Relaxed structures from a DFT study of these cases:
- an O vacancy with 2 N in place of 2 O beside it near the interface of amorphous HfO2 on amorphous In2O3
- an O vacancy near the interface of amorphous HfO2 on amorphous In2O3

They can include metastable forms and reference structures, such as a clean host or a free molecule. Learned potentials proposed many of the starting structures, and made any amorphous part.

A periodic cell (Hf40In52N2O155, charge +4), relaxed in r2SCAN:
249
Lattice="11 0 0 0 11 0 0 0 26.2338" pbc="T T T"
O 10.863 9.547 0.091
Hf 5.273 5.502 0.218
O 5.816 9.545 0.249
O 10.939 4.583 0.447
O 9.526 7.27 0.405
Hf 7.761 8.246 0.399
In 9.793 0.306 0.558
O 1.062 0.862 0.566
O 7.715 0.872 0.621
O 3.701 6.613 0.587
O 2.725 3.773 0.946
In 1.64 5.818 0.887
O 2.839 9.723 1.222
In 5.711 0.413 1.341
In 0.788 2.919 1.38
O 3.752 1.35 1.548
In 4.402 8.378 1.526
O 9.905 2.022 1.827
O 8.667 9.508 1.789
In 7.947 2.95 1.975
O 5.472 4.773 2.038
O 6.504 7.599 1.955
In 10.644 8.543 2.078
O 1.402 7.481 2.248
In 2.134 0.238 2.492
O 6.097 2.128 2.519
In 4.151 3.16 2.654
O 8.225 4.83 2.908
O 1.054 4.933 2.899
O 5.581 10.236 3.197
O 1.403 2.068 3.32
O 0.207 10.356 3.257
In 6.506 5.99 3.413
In 7.382 9.121 3.403
In 10.104 5.369 3.54
O 4.171 7.519 3.47
O 9.833 7.447 3.714
In 10.258 1.425 3.846
In 2.269 6.625 3.904
O 8.246 2.086 4.022
O 3.474 4.532 4.227
In 6.391 1.023 4.431
O 2.756 10.591 4.421
O 4.376 2.038 4.545
O 10.405 3.489 4.598
In 1.525 3.724 4.703
O 7.062 7.553 4.695
In 4.263 9.098 4.828
O 7.887 10.485 4.885
O 6.496 4.985 5.333
In 0.908 9.881 5.316
O 2.239 8.208 5.52
In 8.368 3.596 5.551
O 1.355 5.705 5.639
In 8.997 7.519 5.643
O 10.588 0.64 5.739
In 4.834 3.76 5.759
O 9.36 5.505 5.867
In 3.344 0.898 5.976
O 6.653 2.421 6.118
O 5.168 10.709 6.08
O 10.335 8.959 6.467
O 4.672 7.904 6.57
In 8.921 10.631 6.637
O 1.359 3.218 6.815
In 6.158 6.395 6.927
In 2.845 6.69 6.929
O 1.856 0.129 7.187
In 10.895 4.934 7.213
O 7.681 7.954 7.228
O 4.059 2.401 7.317
O 4.349 5.191 7.298
O 9.468 3.069 7.406
In 0.208 1.614 7.581
In 5.918 1.37 7.694
In 5.787 9.36 7.769
O 7.378 10.832 8.063
O 1.749 5.525 8.34
O 10.095 0.008 8.435
In 2.766 3.615 8.479
O 7.274 5.211 8.532
O 10.294 6.781 8.501
In 10.911 8.946 8.565
O 4.665 10.945 8.798
O 5.857 7.702 9.003
In 8.159 7.148 9.115
In 2.566 0.097 9.327
In 8.556 3.437 9.307
O 1.451 2.003 9.403
O 6.488 2.444 9.392
O 1.657 9.282 9.513
O 10.504 4.222 9.654
In 5.783 4.53 9.896
O 9.287 8.847 9.904
In 0.612 5.994 10.034
In 8.593 10.828 10.028
O 3.861 3.858 10.227
O 2.908 7.077 10.179
In 5.533 0.885 10.605
O 9.224 1.778 10.623
O 6.676 10.115 10.81
N 3.192 7.94 10.99
In 5.578 8.145 10.994
In 0.341 2.836 11.096
O 7.537 7.204 11.133
O 3.562 0.684 11.15
O 7.534 4.163 11.179
O 5.261 5.969 11.415
O 1.442 4.828 11.624
O 0.09 7.204 11.651
In 3.466 5.111 12.046
In 9.207 8.087 11.991
O 6.498 1.355 12.387
In 8.239 2.566 12.434
O 8.934 10.109 12.366
In 7.142 5.654 12.627
In 3.304 1.907 12.749
O 10.133 3.553 12.728
O 1.239 1.925 12.846
In 1.7 7.95 12.756
O 5.548 8.825 13.013
In 6.911 10.435 13.068
O 4.332 3.627 13.193
In 10.745 5.448 13.194
O 8.923 6.461 13.284
O 1.233 9.836 13.263
O 3.189 6.714 13.63
In 10.332 10.594 13.859
O 9.393 1.477 13.99
O 7.267 3.465 14.171
O 5.793 5.892 14.216
O 3.96 0.938 14.434
O 0.514 6.939 14.438
O 1.163 4.387 14.496
Hf 0.242 2.596 14.609
Hf 4.944 7.788 14.678
In 2.435 10.521 14.831
Hf 5.381 4.013 14.936
O 9.404 9.133 15.025
O 7.105 0.165 15.075
O 0.646 0.465 15.278
Hf 2.203 5.878 15.529
Hf 8.095 2.119 15.609
O 6.637 8.19 15.634
O 9.71 3.451 15.661
N 4.028 9.499 15.692
O 3.53 4.096 15.854
Hf 5.119 0.43 16.096
O 9.102 6.083 16.093
Hf 10.429 7.728 16.133
O 6.011 2.391 16.226
O 3.925 6.874 16.254
O 1.481 7.738 16.423
O 9.284 0.728 16.581
O 1.056 2.414 16.564
Hf 8.261 10.011 16.623
O 6.087 5.037 16.655
Hf 7.254 6.779 16.875
O 1.659 5.135 17.314
Hf 3.097 8.462 17.289
O 10.534 9.618 17.346
Hf 0.333 0.566 17.442
O 3.78 1.127 17.364
Hf 9.451 4.545 17.365
O 8.669 8.148 17.386
O 6.314 10.373 17.394
O 8.133 2.983 17.541
Hf 2.623 3.278 17.495
O 1.969 10.231 17.778
Hf 6.409 3.804 18.134
O 10.732 6.868 18.12
O 4.472 3.307 18.515
O 7.855 5.356 18.456
O 6.434 7.557 18.573
O 10.715 4.228 18.806
O 1.666 1.605 18.92
O 4.171 9.259 18.86
O 8.321 10.155 18.874
O 10.217 1.394 19.007
O 2.705 7.095 19.148
Hf 9.998 8.614 19.114
Hf 3.203 0.241 19.158
Hf 1.047 5.886 19.292
Hf 6.292 9.544 19.266
O 2.223 4.015 19.526
O 5.198 0.211 19.785
Hf 0.353 2.822 20.055
O 6 4.574 20.114
O 8.755 7.464 20.089
Hf 8.912 0.565 20.346
Hf 6.998 6.51 20.31
O 10.497 10.102 20.445
Hf 4.067 3.617 20.469
O 7.236 1.913 20.552
O 0.307 7.633 20.59
Hf 3.512 8.199 20.58
O 2.399 10.002 20.735
O 5.425 7.817 20.826
O 3.556 1.688 20.895
O 0.311 5.067 21.131
O 7.086 10.223 21.104
O 9.671 2.453 21.243
O 8.478 5.183 21.214
Hf 5.723 0.848 21.607
Hf 7.445 3.591 21.757
O 3.265 4.837 21.836
Hf 9.796 6.619 21.876
Hf 0.77 9.32 21.944
O 1.183 2.615 21.95
O 5.397 2.885 22.182
O 7.702 7.543 22.174
O 9.107 0.21 22.349
O 2.518 7.869 22.265
Hf 2.599 1.178 22.736
O 9.927 8.582 22.748
O 4.268 10.913 22.691
O 0.782 0.295 22.824
O 6.319 5.137 22.767
Hf 1.261 4.547 22.92
Hf 7.971 9.574 22.91
Hf 10.246 1.762 23.1
O 8.168 2.882 23.445
O 0.363 6.418 23.358
O 6.758 0.313 23.529
Hf 4.421 4.499 23.505
O 6.118 8.806 23.717
O 3.029 2.848 23.771
Hf 6.72 6.83 23.779
O 10.793 3.595 23.943
O 8.928 6.261 24.019
O 1.087 9.027 24.032
O 4.709 6.432 24.237
Hf 2.612 7.317 24.22
O 2.551 5.266 24.314
Hf 5.006 10.284 24.54
O 2.9 0.466 24.769
Hf 10.407 7.863 24.802
O 9.422 1.135 24.884
O 8.474 8.968 24.863
Hf 7.435 1.764 25.029
O 3.526 8.95 25.012
In 9.439 4.621 25.257
O 5.002 3.871 25.373
O 5.416 1.146 25.512
O 1.217 7.302 25.717
Hf 1.816 10.051 25.747
In 3.531 2.265 25.819
O 6.867 6.545 25.805
O 7.879 3.522 26.116

A periodic cell (Hf40In52N2O155, charge +3, net moment 1 μB), relaxed in r2SCAN:
249
Lattice="11 0 0 0 11 0 0 0 26.2338" pbc="T T T"
O 10.844 9.501 0.115
O 0.035 4.487 0.247
Hf 5.232 5.453 0.217
O 5.779 9.516 0.289
O 9.503 7.233 0.406
Hf 7.756 8.229 0.407
In 9.777 0.267 0.545
O 1.072 0.807 0.561
O 7.701 0.85 0.623
O 3.673 6.562 0.649
In 1.614 5.758 0.911
O 2.8 3.704 0.964
O 2.752 9.607 1.272
In 5.728 0.387 1.378
In 0.78 2.881 1.378
In 4.395 8.34 1.536
O 3.76 1.262 1.59
O 9.916 1.948 1.83
O 8.661 9.503 1.789
In 7.979 2.889 1.989
O 5.507 4.759 2.043
O 6.538 7.592 2.007
In 10.65 8.506 2.091
O 1.269 7.255 2.417
In 2.146 0.164 2.534
O 6.096 2.122 2.542
In 4.167 3.144 2.663
O 0.964 4.639 2.725
O 8.361 4.741 2.959
O 1.374 1.95 3.322
O 0.252 10.239 3.318
O 5.634 10.246 3.268
In 6.675 5.924 3.36
In 7.418 9.069 3.439
O 4.117 7.65 3.503
In 10.239 5.39 3.655
O 9.667 7.449 3.657
In 10.272 1.34 3.86
O 8.25 1.953 4.001
In 2.357 6.602 4.059
O 3.405 4.618 4.266
In 6.378 1 4.485
O 2.766 10.594 4.538
O 4.337 2.109 4.575
O 10.365 3.398 4.65
In 1.496 3.643 4.631
O 7.048 7.478 4.746
In 4.339 9.185 4.883
O 7.898 10.382 4.967
O 6.501 4.909 5.232
O 0.858 5.634 5.298
In 0.982 9.81 5.396
In 8.382 3.555 5.482
In 9.064 7.578 5.632
O 2.3 8.066 5.703
O 10.636 0.567 5.761
In 4.825 3.808 5.775
O 9.147 5.538 5.941
In 3.231 1.04 6.069
O 6.714 2.42 6.12
O 5.165 10.844 6.135
O 1.745 2.765 6.544
O 10.442 8.926 6.545
O 4.851 8.023 6.586
In 6.352 6.453 6.73
In 8.966 10.569 6.686
In 10.799 5.075 7.141
O 7.801 8.042 7.229
O 4.541 5.313 7.291
In 3.109 6.871 7.271
O 1.902 10.953 7.344
O 4.198 2.46 7.387
O 9.622 3.138 7.401
In 0.244 1.614 7.547
In 5.978 1.393 7.712
In 5.845 9.434 7.827
O 1.729 5.344 8.075
O 7.432 10.873 8.105
O 10.132 0.031 8.456
In 2.795 3.562 8.47
O 7.368 5.267 8.492
O 10.428 6.849 8.511
In 0.005 9.021 8.668
O 4.695 10.981 8.883
O 6.031 7.789 9.043
In 8.252 7.179 9.104
In 8.58 3.484 9.293
O 3.249 7.721 9.264
In 2.602 0.161 9.421
O 1.455 2.063 9.357
O 6.542 2.505 9.391
O 10.478 4.279 9.713
In 5.819 4.652 9.828
O 9.336 8.873 9.927
In 0.743 5.934 9.978
O 1.385 9.627 10.092
In 8.644 10.856 10.068
O 3.897 4.014 10.162
N 2.626 7.149 10.271
In 5.56 0.991 10.646
O 9.253 1.819 10.625
O 6.717 10.2 10.835
In 5.793 8.171 11.011
In 0.313 2.84 11.096
O 7.667 7.19 11.145
O 3.58 0.853 11.193
O 7.527 4.212 11.169
O 5.311 6.095 11.365
O 1.475 4.719 11.588
O 0.168 7.178 11.667
In 1.905 8.38 11.913
In 3.457 5.338 11.967
In 9.314 8.089 12.027
O 6.534 1.416 12.42
In 8.256 2.634 12.427
O 8.955 10.12 12.361
In 7.206 5.665 12.667
O 1.163 1.839 12.822
In 3.218 2.087 12.789
O 10.141 3.593 12.751
O 5.474 8.924 12.936
O 4.294 3.784 13.131
In 10.867 5.486 13.102
In 6.935 10.482 13.076
O 1.204 9.716 13.249
O 8.992 6.465 13.296
O 3.066 6.939 13.482
In 10.352 10.632 13.83
O 9.371 1.511 13.986
O 5.732 5.957 14.147
O 7.266 3.564 14.155
O 3.91 0.994 14.4
O 1.29 4.315 14.395
Hf 0.228 2.634 14.596
Hf 4.828 7.83 14.591
O 0.334 6.667 14.706
In 2.427 10.488 14.728
Hf 5.339 4.085 14.893
O 9.389 9.183 15.014
O 7.101 0.215 15.065
O 0.662 0.456 15.253
Hf 2.124 5.934 15.463
Hf 8.082 2.188 15.585
O 6.546 8.206 15.569
O 9.713 3.515 15.667
N 4.012 9.551 15.68
O 3.527 4.103 15.84
Hf 5.075 0.487 16.057
O 8.928 6.134 16.106
Hf 10.364 7.73 16.125
O 5.985 2.445 16.177
O 3.856 6.916 16.176
O 1.433 7.857 16.398
O 1.041 2.424 16.545
O 9.284 0.802 16.568
O 6.019 5.102 16.63
Hf 8.276 10.083 16.6
Hf 7.149 6.862 16.872
O 1.638 5.176 17.27
Hf 3.061 8.5 17.264
Hf 0.33 0.587 17.426
O 3.768 1.135 17.365
Hf 9.387 4.627 17.354
O 8.589 8.214 17.39
O 10.48 9.666 17.361
O 6.308 10.44 17.357
O 8.088 3.045 17.518
Hf 2.595 3.322 17.459
O 1.945 10.248 17.804
Hf 6.352 3.854 18.093
O 10.647 6.851 18.086
O 4.431 3.327 18.499
O 7.764 5.403 18.465
O 6.362 7.622 18.623
O 10.679 4.238 18.773
O 1.651 1.63 18.912
O 4.152 9.261 18.888
O 8.298 10.217 18.869
O 10.209 1.398 19.006
O 2.649 7.112 19.108
Hf 9.949 8.627 19.105
Hf 3.173 0.255 19.164
Hf 6.28 9.622 19.196
Hf 1.004 5.892 19.255
O 2.193 4.049 19.504
O 5.179 0.259 19.756
Hf 0.329 2.841 20.037
O 5.967 4.543 20.12
O 8.714 7.48 20.098
Hf 8.906 0.579 20.343
Hf 6.944 6.503 20.313
Hf 4.035 3.609 20.458
O 10.466 10.093 20.45
O 7.225 1.884 20.583
O 0.268 7.627 20.562
Hf 3.47 8.167 20.57
O 2.37 10.018 20.761
O 3.529 1.681 20.899
O 5.285 7.571 20.935
O 0.281 5.066 21.111
O 7.014 10.175 21.103
O 9.657 2.448 21.238
O 8.439 5.178 21.213
Hf 5.695 0.833 21.604
Hf 7.408 3.581 21.76
O 3.226 4.801 21.84
O 1.176 2.598 21.927
Hf 9.755 6.619 21.86
Hf 0.744 9.31 21.944
O 5.366 2.865 22.179
O 7.66 7.527 22.181
O 9.066 0.193 22.344
O 2.455 7.859 22.259
Hf 2.576 1.154 22.731
O 9.895 8.566 22.747
O 4.248 10.889 22.692
O 0.753 0.28 22.843
O 6.293 5.097 22.801
Hf 1.225 4.535 22.896
Hf 7.933 9.555 22.906
Hf 10.22 1.736 23.092
O 8.129 2.862 23.448
O 0.33 6.407 23.359
O 6.729 0.291 23.537
Hf 4.386 4.461 23.509
O 6.091 8.786 23.741
O 3.011 2.8 23.789
Hf 6.676 6.806 23.786
O 10.733 3.582 23.861
O 8.886 6.248 24.024
O 1.053 9.005 24.045
Hf 2.571 7.29 24.217
O 2.514 5.239 24.302
O 4.668 6.395 24.261
Hf 4.971 10.267 24.547
O 2.904 0.41 24.778
Hf 10.382 7.83 24.805
O 9.401 1.119 24.883
O 8.462 8.959 24.872
Hf 7.41 1.747 25.033
O 3.506 8.906 25.028
In 9.418 4.585 25.224
O 5.002 3.823 25.359
O 5.405 1.109 25.534
In 3.524 2.201 25.842
O 6.81 6.542 25.829
O 1.206 7.284 25.75
Hf 1.796 10.008 25.768
O 7.88 3.494 26.132

A periodic cell (Hf40In52N2O155, charge +1, net moment 1 μB), relaxed in r2SCAN:
249
Lattice="11 0 0 0 11 0 0 0 26.2338" pbc="T T T"
O 10.867 9.479 0.093
Hf 5.499 5.496 0.343
Hf 7.676 8.159 0.269
O 5.779 9.488 0.252
O 10.902 4.513 0.424
O 9.455 7.208 0.372
O 1.035 0.815 0.516
O 3.803 6.465 0.48
In 9.753 0.21 0.582
O 7.671 0.834 0.635
In 1.692 5.683 0.787
O 2.665 3.681 0.951
O 2.809 9.683 1.191
In 5.663 0.358 1.347
In 0.715 2.848 1.362
O 3.714 1.295 1.542
In 4.315 8.27 1.454
O 6.399 7.199 1.636
O 8.607 9.401 1.692
O 9.848 1.933 1.844
In 7.899 2.897 2.014
In 10.675 8.382 1.988
O 5.489 4.629 2.11
O 1.494 7.346 2.162
In 2.102 0.177 2.491
O 6.059 2.033 2.558
In 4.115 3.082 2.678
O 0.993 4.829 2.871
O 8.175 4.76 3.002
O 0.178 10.235 3.143
O 5.554 10.177 3.178
O 1.331 1.992 3.255
In 7.423 9.231 3.349
O 4.218 7.486 3.43
In 6.414 5.968 3.457
In 10.086 5.325 3.565
O 9.977 7.43 3.737
In 10.231 1.39 3.881
In 2.295 6.496 3.882
O 8.211 2.034 4.03
O 3.424 4.544 4.175
In 6.296 1.005 4.5
O 7.13 7.602 4.477
O 2.68 10.6 4.489
O 4.304 2.055 4.602
O 10.382 3.422 4.664
In 1.509 3.628 4.667
In 4.198 9.082 4.828
O 7.89 10.511 4.883
In 0.827 9.697 5.157
O 6.345 5.075 5.4
O 2.192 8.084 5.368
In 8.305 3.589 5.499
O 1.239 5.596 5.628
In 8.943 7.519 5.607
O 10.672 0.514 5.703
O 9.223 5.488 5.686
In 4.725 3.793 5.801
In 3.208 0.926 6.126
O 6.648 2.466 6.112
O 5.113 10.751 6.052
O 1.779 2.581 6.454
O 10.339 8.895 6.479
O 4.584 7.977 6.594
In 8.947 10.567 6.635
In 10.723 4.958 7.083
In 5.97 6.41 7.078
In 2.576 6.749 7.087
O 7.585 7.941 7.117
O 4.145 5.256 7.3
O 4.207 2.422 7.409
O 9.598 3.123 7.433
O 1.908 10.854 7.487
In 0.335 1.543 7.584
In 6.025 1.418 7.744
In 5.745 9.405 7.757
O 7.401 10.811 8.025
O 1.522 5.026 8.222
O 10.075 0.073 8.361
O 10.052 6.506 8.371
In 0.199 9.153 8.549
In 2.878 3.532 8.571
O 7.206 5.193 8.567
O 1.683 7.688 8.747
O 4.788 0.04 8.839
In 8.152 7.177 9.03
O 5.897 7.708 8.975
O 1.501 2.062 9.385
In 8.604 3.49 9.358
O 6.617 2.48 9.451
In 2.728 0.024 9.554
O 9.415 8.817 9.734
In 0.599 6.029 9.828
O 10.367 4.302 10.036
In 5.844 4.563 10.052
In 8.754 10.817 10.054
O 3.915 3.994 10.307
O 0.952 10.153 10.266
In 5.685 0.924 10.673
O 9.294 1.789 10.67
N 3.658 9.116 10.694
O 6.829 10.162 10.83
In 5.598 8.239 10.994
In 0.382 2.808 11.109
O 7.591 7.309 11.097
O 3.714 0.996 11.188
O 7.548 4.222 11.31
O 1.539 4.916 11.529
O 5.302 6.114 11.485
O 0.32 7.294 11.542
In 1.812 8.753 11.563
In 9.387 8.094 11.815
In 3.491 5.309 12.131
O 9.082 10.087 12.332
O 6.656 1.373 12.46
In 8.359 2.635 12.492
In 7.266 5.828 12.648
O 1.297 1.844 12.83
In 3.357 2.094 12.846
O 10.271 3.575 12.851
In 0.025 5.512 13.037
O 9.159 6.494 13.126
O 5.711 8.847 13.103
In 7.074 10.435 13.088
O 4.458 3.776 13.221
O 1.227 9.568 13.351
O 3.319 6.714 13.791
In 10.431 10.569 13.857
O 9.481 1.46 14.026
O 7.363 3.461 14.263
O 6.023 5.981 14.337
O 3.974 0.917 14.426
O 1.461 4.279 14.374
Hf 0.345 2.621 14.586
Hf 4.945 7.815 14.692
In 2.502 10.384 14.734
O 0.432 6.569 14.765
Hf 5.502 4.087 14.968
O 9.441 9.129 15.047
O 7.181 0.188 15.108
O 0.757 0.394 15.288
Hf 2.285 5.88 15.49
Hf 8.188 2.116 15.639
O 9.828 3.474 15.693
O 6.65 8.29 15.741
N 4.064 9.516 15.791
O 3.657 4.064 15.891
Hf 5.114 0.49 16.099
O 8.951 6.127 16.077
Hf 10.462 7.682 16.125
O 6.078 2.408 16.282
O 4.028 6.895 16.364
O 1.563 7.813 16.444
O 1.135 2.382 16.546
O 9.367 0.711 16.613
Hf 8.315 10.001 16.603
O 6.104 5.056 16.751
Hf 7.204 6.831 16.91
Hf 9.494 4.621 17.32
O 1.729 5.101 17.3
Hf 0.415 0.547 17.43
O 3.797 1.122 17.405
Hf 3.15 8.44 17.368
O 10.595 9.592 17.362
O 6.349 10.453 17.396
Hf 2.689 3.258 17.488
O 8.664 8.156 17.461
O 8.221 3.022 17.552
O 10.722 6.764 18.048
O 2.016 10.179 17.964
Hf 6.468 3.77 18.159
O 4.528 3.32 18.542
O 7.88 5.383 18.498
O 10.747 4.184 18.759
O 6.41 7.631 18.759
O 1.71 1.633 18.899
O 8.364 10.183 18.887
O 10.281 1.35 19.024
O 2.837 6.867 19.147
Hf 10.061 8.597 19.104
Hf 1.079 5.813 19.237
O 4.154 9.152 19.22
Hf 6.356 9.67 19.208
Hf 3.188 0.255 19.28
O 2.262 3.992 19.538
O 5.223 0.274 19.738
Hf 0.377 2.806 20.044
O 8.931 7.359 20.123
O 6.115 4.476 20.17
Hf 7.166 6.401 20.283
Hf 8.967 0.568 20.361
Hf 4.119 3.633 20.481
O 0.452 7.656 20.5
O 10.473 10.06 20.47
O 7.281 1.867 20.602
Hf 3.744 7.76 20.628
O 3.643 1.74 20.901
O 2.19 10.573 21.007
O 0.33 5.005 21.093
O 7.036 10.16 21.118
O 5.431 7.049 21.249
O 9.704 2.425 21.264
O 8.532 5.132 21.306
Hf 5.721 0.849 21.613
Hf 7.475 3.546 21.828
O 3.279 4.854 21.843
O 1.215 2.538 21.914
Hf 9.918 6.579 21.884
Hf 0.81 9.341 21.923
O 5.429 2.851 22.219
O 7.762 7.534 22.165
O 2.612 8.116 22.164
O 9.101 0.193 22.364
Hf 2.544 1.046 22.649
O 9.972 8.555 22.728
O 4.299 10.882 22.676
Hf 1.34 4.462 22.9
Hf 8.006 9.553 22.916
O 6.393 4.942 22.998
O 0.708 0.292 23.078
O 0.681 6.471 23.144
Hf 10.242 1.741 23.161
O 6.767 0.359 23.548
O 8.245 2.873 23.521
Hf 6.368 6.894 23.463
Hf 4.415 4.414 23.558
O 3.05 2.79 23.713
O 6.101 8.904 23.663
O 4.457 6.494 23.834
O 10.844 3.576 23.929
O 9.3 6.232 23.973
O 1.089 8.984 24.02
Hf 2.511 7.256 24.112
O 2.508 5.166 24.401
Hf 4.942 10.303 24.544
O 2.943 0.429 24.746
Hf 10.402 7.85 24.788
O 9.403 1.127 24.948
O 8.526 9.024 24.857
O 3.487 8.899 24.983
Hf 7.418 1.742 25.057
In 9.417 4.567 25.222
O 4.978 3.932 25.448
O 6.816 6.583 25.418
O 5.386 1.149 25.534
O 1.171 7.202 25.685
Hf 1.801 10.039 25.7
In 3.497 2.259 25.802
O 7.81 3.558 26.162

A periodic cell (Hf40In52N2O155, charge +1, net moment 1 μB), relaxed in r2SCAN:
249
Lattice="11 0 0 0 11 0 0 0 26.2338" pbc="T T T"
O 10.865 9.477 0.084
O 5.787 9.48 0.243
Hf 7.679 8.165 0.271
O 10.927 4.516 0.394
Hf 5.521 5.485 0.353
O 9.46 7.203 0.359
O 1.04 0.808 0.518
O 3.827 6.46 0.489
In 9.769 0.22 0.582
O 7.682 0.833 0.626
In 1.707 5.685 0.763
O 2.677 3.675 0.95
O 2.814 9.657 1.189
In 5.68 0.342 1.352
In 0.721 2.861 1.376
O 3.722 1.274 1.537
In 4.341 8.265 1.466
O 6.43 7.189 1.65
O 8.608 9.398 1.692
O 9.855 1.946 1.84
In 7.902 2.893 2.022
In 10.665 8.366 1.983
O 5.51 4.614 2.115
O 1.478 7.317 2.17
In 2.111 0.158 2.489
O 6.066 2.019 2.558
In 4.131 3.059 2.674
O 0.978 4.796 2.861
O 8.167 4.722 3.09
O 0.172 10.222 3.121
O 5.584 10.146 3.18
O 1.333 1.967 3.26
O 4.246 7.44 3.431
In 7.464 9.194 3.377
In 6.385 5.969 3.485
In 10.094 5.342 3.601
O 9.932 7.45 3.753
In 10.239 1.377 3.881
In 2.316 6.46 3.869
O 8.214 1.979 4.019
O 3.439 4.502 4.175
In 6.309 0.953 4.499
O 7.099 7.593 4.539
O 2.679 10.54 4.476
O 4.314 1.992 4.591
O 10.378 3.41 4.687
In 1.512 3.606 4.655
In 4.215 9.027 4.851
O 7.883 10.462 4.938
In 0.798 9.628 5.114
In 8.261 3.592 5.433
O 6.33 5.03 5.412
O 2.2 8.05 5.357
O 1.238 5.57 5.605
O 10.683 0.481 5.698
O 9.205 5.479 5.702
In 8.904 7.507 5.674
In 4.739 3.711 5.8
In 3.191 0.875 6.087
O 6.651 2.416 6.118
O 5.105 10.683 6.102
O 1.804 2.569 6.445
O 10.332 8.866 6.5
O 4.577 7.876 6.612
In 8.982 10.556 6.67
In 10.725 4.909 7.054
In 5.95 6.321 7.128
In 2.585 6.705 7.068
O 7.508 7.867 7.23
O 4.133 5.149 7.328
O 4.205 2.312 7.421
O 9.62 3.067 7.43
In 0.315 1.554 7.54
O 1.891 10.859 7.493
In 6.023 1.321 7.735
In 5.733 9.323 7.804
O 7.424 10.751 8.065
O 1.512 4.992 8.206
O 10.09 6.486 8.321
O 10.158 0.03 8.414
In 2.908 3.543 8.506
O 7.205 5.163 8.557
In 0.306 9.141 8.569
O 1.737 7.63 8.746
O 4.759 10.944 8.915
In 8.235 7.098 9.053
O 5.678 7.738 9.136
In 8.642 3.409 9.343
O 1.507 2.083 9.381
O 6.644 2.39 9.438
In 2.711 0.269 9.472
In 0.608 6.029 9.807
O 9.511 8.782 9.763
O 10.356 4.313 10.028
In 5.897 4.433 10.036
In 8.755 10.77 10.045
O 3.973 3.759 10.3
O 1.342 9.963 10.282
In 5.705 0.858 10.691
O 9.335 1.752 10.673
O 6.845 10.105 10.852
In 0.395 2.853 11.115
O 7.688 7.182 11.069
In 5.724 8.089 11.161
O 3.738 0.682 11.307
O 7.606 4.163 11.287
O 1.556 4.856 11.468
O 5.375 5.943 11.455
O 0.359 7.258 11.565
In 1.927 8.67 11.739
In 9.418 8.08 11.85
In 3.533 5.137 11.991
O 9.163 10.105 12.294
O 6.675 1.372 12.461
In 8.393 2.615 12.479
In 7.331 5.72 12.694
O 1.305 1.862 12.824
In 3.372 2.001 12.813
N 3.639 7.998 12.802
O 10.286 3.597 12.861
In 0.061 5.53 13.028
O 6.173 8.729 13.135
In 7.209 10.479 13.112
O 4.431 3.702 13.235
O 9.178 6.491 13.173
O 1.141 9.595 13.395
O 3.211 6.694 13.508
In 10.424 10.617 13.887
O 9.472 1.492 14.033
O 7.366 3.534 14.238
O 5.927 5.993 14.268
O 3.965 0.908 14.444
O 1.469 4.312 14.359
Hf 0.358 2.649 14.588
Hf 4.95 7.889 14.583
In 2.5 10.351 14.717
O 0.433 6.603 14.767
Hf 5.471 4.113 14.961
O 9.402 9.176 15.048
O 7.183 0.253 15.132
O 0.779 0.442 15.299
Hf 2.234 5.872 15.548
Hf 8.184 2.177 15.638
O 9.835 3.52 15.687
O 6.597 8.325 15.756
N 4.089 9.549 15.8
O 3.635 4.096 15.902
Hf 5.111 0.52 16.102
O 8.933 6.171 16.064
Hf 10.437 7.722 16.112
O 3.954 6.914 16.201
O 6.074 2.461 16.268
O 1.536 7.841 16.465
O 9.369 0.764 16.611
O 1.12 2.43 16.559
Hf 8.308 10.059 16.618
O 6.083 5.113 16.734
Hf 7.19 6.883 16.907
Hf 9.499 4.676 17.315
O 1.68 5.114 17.285
Hf 3.157 8.464 17.333
Hf 0.418 0.576 17.421
O 3.789 1.18 17.403
O 10.587 9.627 17.355
O 6.348 10.498 17.409
O 8.218 3.075 17.541
Hf 2.698 3.247 17.5
O 8.654 8.199 17.457
O 2.03 10.197 17.937
O 10.695 6.773 18.033
Hf 6.465 3.826 18.143
O 4.535 3.357 18.542
O 7.873 5.424 18.488
O 10.728 4.217 18.773
O 6.396 7.655 18.758
O 1.706 1.645 18.899
O 8.361 10.213 18.887
O 10.277 1.374 19.024
O 2.843 6.865 19.111
Hf 10.055 8.619 19.097
Hf 1.06 5.842 19.245
O 4.147 9.163 19.197
Hf 6.352 9.69 19.21
Hf 3.183 0.263 19.28
O 2.257 4.015 19.518
O 5.211 0.282 19.745
Hf 0.371 2.829 20.041
O 8.926 7.389 20.122
O 6.118 4.5 20.166
Hf 7.162 6.425 20.286
Hf 8.966 0.591 20.362
Hf 4.122 3.653 20.481
O 0.456 7.667 20.474
O 10.476 10.077 20.462
O 7.28 1.881 20.603
Hf 3.735 7.769 20.602
O 3.64 1.761 20.894
O 2.196 10.585 20.994
O 0.333 5.027 21.095
O 7.035 10.176 21.116
O 5.422 7.075 21.236
O 9.701 2.447 21.265
O 8.532 5.15 21.296
Hf 5.722 0.866 21.616
Hf 7.477 3.564 21.826
O 3.274 4.869 21.837
O 1.219 2.561 21.905
Hf 9.91 6.594 21.886
Hf 0.81 9.362 21.919
O 2.605 8.127 22.142
O 5.426 2.871 22.212
O 7.758 7.545 22.163
O 9.102 0.207 22.361
Hf 2.546 1.067 22.646
O 9.972 8.569 22.717
O 4.297 10.903 22.674
Hf 1.338 4.477 22.9
Hf 8.005 9.568 22.914
O 6.391 4.963 22.986
O 0.707 0.309 23.052
O 0.675 6.489 23.144
Hf 10.239 1.756 23.161
O 6.768 0.376 23.543
O 8.239 2.888 23.521
Hf 6.366 6.91 23.468
Hf 4.414 4.429 23.558
O 3.049 2.803 23.712
O 6.1 8.921 23.651
O 4.453 6.509 23.818
O 10.838 3.593 23.917
O 9.296 6.243 23.963
O 1.09 9.003 24.007
Hf 2.514 7.274 24.094
O 2.508 5.183 24.399
Hf 4.94 10.313 24.541
O 2.937 0.434 24.743
Hf 10.407 7.86 24.781
O 8.525 9.024 24.849
O 9.407 1.141 24.944
O 3.491 8.908 24.965
Hf 7.419 1.754 25.06
In 9.419 4.584 25.225
O 4.986 3.937 25.439
O 6.814 6.592 25.417
O 5.391 1.15 25.537
O 1.189 7.229 25.68
Hf 1.804 10.034 25.707
In 3.5 2.254 25.804
O 7.809 3.575 26.171
